Relaxed structures from a DFT study of SiH4 adsorbed on chlorinated α-Al2O3(0001), with 5.1 terminal Cl and 5.1 bridging OH per nm²

They can include metastable forms and reference structures, such as a clean host or a free molecule. Learned potentials proposed many of the starting structures, and made any amorphous part.

A slab (Al56Cl14H18O84Si), relaxed in r2SCAN+rVV10 with the first 49 atoms held:
173
Lattice="12.5758 0 0 -6.2879 10.891 0 0 0 29" pbc="T T F"
Cl 7.958 1.451 5
Cl 3.473 2.996 5
Cl -1.035 4.543 5
Cl 7.07 6.114 5
Cl 2.557 7.667 5
Cl -1.926 9.218 5
Cl 6.163 10.778 5.001
H 1.761 1.189 6.833
H 9.84 2.751 6.829
H 5.354 4.301 6.833
H 0.86 5.86 6.831
H -3.632 7.416 6.831
H 4.453 8.972 6.831
H -0.038 10.528 6.832
Al 7.937 1.525 7.087
Al 3.446 3.079 7.087
Al -1.046 4.635 7.087
Al 7.04 6.192 7.087
Al 2.547 7.748 7.087
Al -1.944 9.303 7.087
Al 6.141 10.86 7.087
O 1.212 1.088 7.631
O 9.296 2.645 7.631
O 4.805 4.2 7.631
O 0.312 5.756 7.629
O -4.177 7.312 7.631
O 3.905 8.868 7.629
O -0.585 10.424 7.63
O 10.987 0.624 7.8
O 3.785 1.535 7.829
O 6.496 2.179 7.801
O -0.706 3.09 7.828
O 2.005 3.735 7.8
O 7.378 4.646 7.828
O -2.487 5.291 7.801
O 2.886 6.202 7.827
O 5.598 6.847 7.8
O -1.605 7.758 7.828
O 1.106 8.403 7.801
O 6.479 9.314 7.828
O -3.385 9.959 7.801
O 1.988 10.87 7.827
Al 5.338 1.126 8.641
Al 0.847 2.682 8.64
Al 8.931 4.238 8.641
Al 4.44 5.794 8.639
Al -0.051 7.349 8.64
Al -4.543 8.906 8.641
Al 3.542 10.462 8.64
Al 2.735 0.52 8.986
Al 10.819 2.077 8.985
Al 6.328 3.632 8.986
Al 1.837 5.188 8.986
Al -2.655 6.744 8.986
Al 5.43 8.3 8.986
Al 0.938 9.855 8.986
O 4.308 0.078 9.88
O 6.747 0.546 9.912
O 9.609 0.965 9.923
O -0.184 1.634 9.879
O 2.255 2.102 9.911
O 5.119 2.52 9.923
O 7.9 3.191 9.88
O 10.339 3.658 9.912
O 0.627 4.076 9.922
O 3.41 4.746 9.879
O 5.849 5.214 9.913
O 8.711 5.632 9.924
O -1.082 6.301 9.879
O 1.357 6.769 9.912
O 4.22 7.188 9.923
O 7.002 7.857 9.88
O -3.135 8.325 9.913
O -0.271 8.743 9.923
O 2.511 9.414 9.879
O 4.949 9.881 9.912
O -4.763 10.299 9.923
Al 12.562 0.004 10.735
Al 8.071 1.559 10.737
Al 3.579 3.115 10.735
Al -0.912 4.671 10.736
Al 7.173 6.227 10.738
Al 2.681 7.783 10.736
Al -1.81 9.338 10.736
Al 5.408 1.03 11.245
Al 0.916 2.586 11.243
Al 9 4.141 11.245
Al 4.51 5.697 11.244
Al 0.018 7.253 11.244
Al -4.473 8.809 11.245
Al 3.61 10.365 11.244
O 8.36 0.068 12.058
O 11.223 0.488 12.069
O 1.087 0.955 12.1
O 3.868 1.623 12.058
O 6.733 2.044 12.07
O 9.171 2.51 12.103
O -0.623 3.18 12.057
O 2.241 3.599 12.066
O 4.681 4.066 12.102
O 7.461 4.736 12.061
O -2.25 5.155 12.069
O 0.19 5.622 12.103
O 2.972 6.292 12.059
O 5.835 6.712 12.073
O 8.272 7.179 12.104
O -1.521 7.847 12.057
O 1.344 8.267 12.069
O 3.782 8.734 12.103
O 6.562 9.403 12.056
O -3.148 9.823 12.069
O -0.709 10.29 12.103
Al 2.659 0.512 13
Al 10.744 2.069 13.001
Al 6.252 3.624 13.003
Al 1.762 5.179 13.001
Al -2.73 6.736 12.999
Al 5.353 8.294 12.998
Al 0.863 9.847 13.001
Al 8.14 1.463 13.336
Al 3.648 3.018 13.333
Al -0.843 4.575 13.336
Al 7.242 6.132 13.34
Al 2.751 7.686 13.337
Al -1.739 9.243 13.335
Al -6.234 10.8 13.333
O -4.683 10.386 14.147
O 6.982 0.412 14.181
O 9.692 1.05 14.155
O 2.491 1.968 14.18
O 5.199 2.606 14.154
O -2 3.524 14.182
O 0.709 4.16 14.154
O 6.084 5.081 14.187
O 8.795 5.717 14.155
O 1.594 6.635 14.182
O 4.306 7.275 14.158
O -2.897 8.189 14.177
O -0.188 8.828 14.153
O 5.187 9.747 14.18
O 3.278 4.609 14.345
O -0.311 1.499 14.355
O 7.774 3.054 14.359
O -1.207 6.166 14.357
O 6.884 7.725 14.371
O 2.386 9.277 14.359
O -2.106 10.831 14.361
Al 5.54 1.063 14.898
Al 1.049 2.618 14.898
Al 9.134 4.175 14.899
Al 4.636 5.726 14.895
Al 0.152 7.286 14.898
Al -4.332 8.85 14.896
Al 3.745 10.398 14.898
H 11.724 1.388 15.157
H 7.233 2.944 15.16
H 2.741 4.5 15.15
H -1.752 6.058 15.157
H 6.322 7.623 15.158
H 1.843 9.167 15.159
H -2.643 10.713 15.166
Cl 5.545 1.156 16.985
Cl 1.036 2.697 16.984
Cl 9.123 4.263 16.986
Cl 4.561 5.766 16.983
Cl 0.147 7.373 16.985
Cl -4.254 9.012 16.978
Cl 3.75 10.479 16.985
H 7.262 6.424 18.848
H 5.702 8.271 18.992
Si 6.597 7.378 19.766
H 7.623 8.191 20.458
H 5.799 6.63 20.766

A slab (Al56Cl14H18O84Si), relaxed in r2SCAN+rVV10 with the first 49 atoms held:
173
Lattice="12.5758 0 0 -6.2879 10.891 0 0 0 29" pbc="T T F"
Cl 7.958 1.451 5
Cl 3.473 2.996 5
Cl -1.035 4.543 5
Cl 7.07 6.114 5
Cl 2.557 7.667 5
Cl -1.926 9.218 5
Cl 6.163 10.778 5.001
H 1.761 1.189 6.833
H 9.84 2.751 6.829
H 5.354 4.301 6.833
H 0.86 5.86 6.831
H -3.632 7.416 6.831
H 4.453 8.972 6.831
H -0.038 10.528 6.832
Al 7.937 1.525 7.087
Al 3.446 3.079 7.087
Al -1.046 4.635 7.087
Al 7.04 6.192 7.087
Al 2.547 7.748 7.087
Al -1.944 9.303 7.087
Al 6.141 10.86 7.087
O 1.212 1.088 7.631
O 9.296 2.645 7.631
O 4.805 4.2 7.631
O 0.312 5.756 7.629
O -4.177 7.312 7.631
O 3.905 8.868 7.629
O -0.585 10.424 7.63
O 10.987 0.624 7.8
O 3.785 1.535 7.829
O 6.496 2.179 7.801
O -0.706 3.09 7.828
O 2.005 3.735 7.8
O 7.378 4.646 7.828
O -2.487 5.291 7.801
O 2.886 6.202 7.827
O 5.598 6.847 7.8
O -1.605 7.758 7.828
O 1.106 8.403 7.801
O 6.479 9.314 7.828
O -3.385 9.959 7.801
O 1.988 10.87 7.827
Al 5.338 1.126 8.641
Al 0.847 2.682 8.64
Al 8.931 4.238 8.641
Al 4.44 5.794 8.639
Al -0.051 7.349 8.64
Al -4.543 8.906 8.641
Al 3.542 10.462 8.64
Al 2.735 0.52 8.987
Al 10.819 2.076 8.985
Al 6.328 3.632 8.986
Al 1.837 5.187 8.986
Al -2.655 6.744 8.986
Al 5.43 8.3 8.986
Al 0.938 9.856 8.986
O 4.308 0.079 9.88
O 6.746 0.546 9.912
O 9.609 0.964 9.923
O -0.184 1.634 9.879
O 2.255 2.103 9.914
O 5.119 2.52 9.924
O 7.901 3.19 9.88
O 10.34 3.658 9.913
O 0.628 4.076 9.923
O 3.41 4.746 9.879
O 5.848 5.214 9.912
O 8.712 5.632 9.923
O -1.082 6.302 9.88
O 1.357 6.769 9.912
O 4.22 7.187 9.922
O 7.003 7.858 9.879
O -3.135 8.326 9.913
O -0.271 8.743 9.923
O 2.511 9.414 9.879
O 4.949 9.881 9.911
O -4.763 10.3 9.923
Al 12.562 0.003 10.736
Al 8.071 1.559 10.737
Al 3.58 3.115 10.738
Al -0.912 4.671 10.737
Al 7.173 6.227 10.736
Al 2.681 7.783 10.735
Al -1.81 9.338 10.737
Al 5.407 1.03 11.246
Al 0.917 2.585 11.245
Al 9.001 4.141 11.245
Al 4.509 5.697 11.244
Al 0.017 7.253 11.244
Al -4.473 8.809 11.245
Al 3.61 10.365 11.244
O 8.359 0.068 12.058
O 11.224 0.487 12.067
O 1.088 0.954 12.103
O 3.868 1.624 12.06
O 6.733 2.043 12.07
O 9.172 2.51 12.103
O -0.622 3.18 12.059
O 2.241 3.6 12.072
O 4.68 4.067 12.104
O 7.462 4.735 12.057
O -2.249 5.155 12.07
O 0.189 5.622 12.104
O 2.969 6.291 12.057
O 5.835 6.711 12.069
O 8.274 7.178 12.103
O -1.521 7.847 12.059
O 1.343 8.267 12.069
O 3.782 8.734 12.101
O 6.563 9.402 12.058
O -3.148 9.823 12.07
O -0.709 10.29 12.104
Al 2.659 0.513 13.003
Al 10.744 2.067 13.001
Al 6.253 3.624 13
Al 1.76 5.181 12.999
Al -2.73 6.736 13.001
Al 5.354 8.292 13.001
Al 0.863 9.848 13.002
Al 8.14 1.463 13.336
Al 3.649 3.02 13.339
Al -0.842 4.575 13.337
Al 7.244 6.131 13.336
Al 2.749 7.687 13.334
Al -1.741 9.242 13.337
Al -6.233 10.797 13.334
O 4.301 7.274 14.149
O 6.983 0.412 14.183
O 9.692 1.049 14.154
O 2.492 1.969 14.186
O 5.202 2.606 14.155
O -1.999 3.523 14.183
O 0.712 4.162 14.158
O 6.086 5.078 14.178
O 8.795 5.717 14.154
O 1.594 6.635 14.181
O -2.898 8.191 14.182
O -0.189 8.829 14.155
O 5.186 9.747 14.181
O -4.681 10.385 14.154
O -0.314 1.498 14.349
O 7.775 3.054 14.358
O 3.289 4.612 14.369
O -1.207 6.166 14.359
O 6.877 7.72 14.361
O 2.384 9.278 14.356
O -2.107 10.833 14.359
Al 5.541 1.063 14.899
Al 1.044 2.615 14.896
Al 9.135 4.174 14.899
Al 4.649 5.736 14.896
Al 0.152 7.286 14.899
Al -4.34 8.843 14.899
Al 3.744 10.397 14.898
H 11.724 1.389 15.153
H 7.23 2.947 15.157
H 2.732 4.509 15.16
H -1.751 6.057 15.159
H 6.339 7.604 15.165
H 1.842 9.168 15.157
H -2.648 10.722 15.16
Cl 5.528 1.151 16.986
Cl 0.991 2.661 16.983
Cl 9.129 4.26 16.986
Cl 4.712 5.88 16.98
Cl 0.151 7.367 16.986
Cl -4.335 8.935 16.986
Cl 3.732 10.478 16.985
H 3.601 3.362 19.025
H 2.033 5.207 18.988
Si 2.947 4.411 19.842
H 3.98 5.301 20.422
H 2.171 3.775 20.933
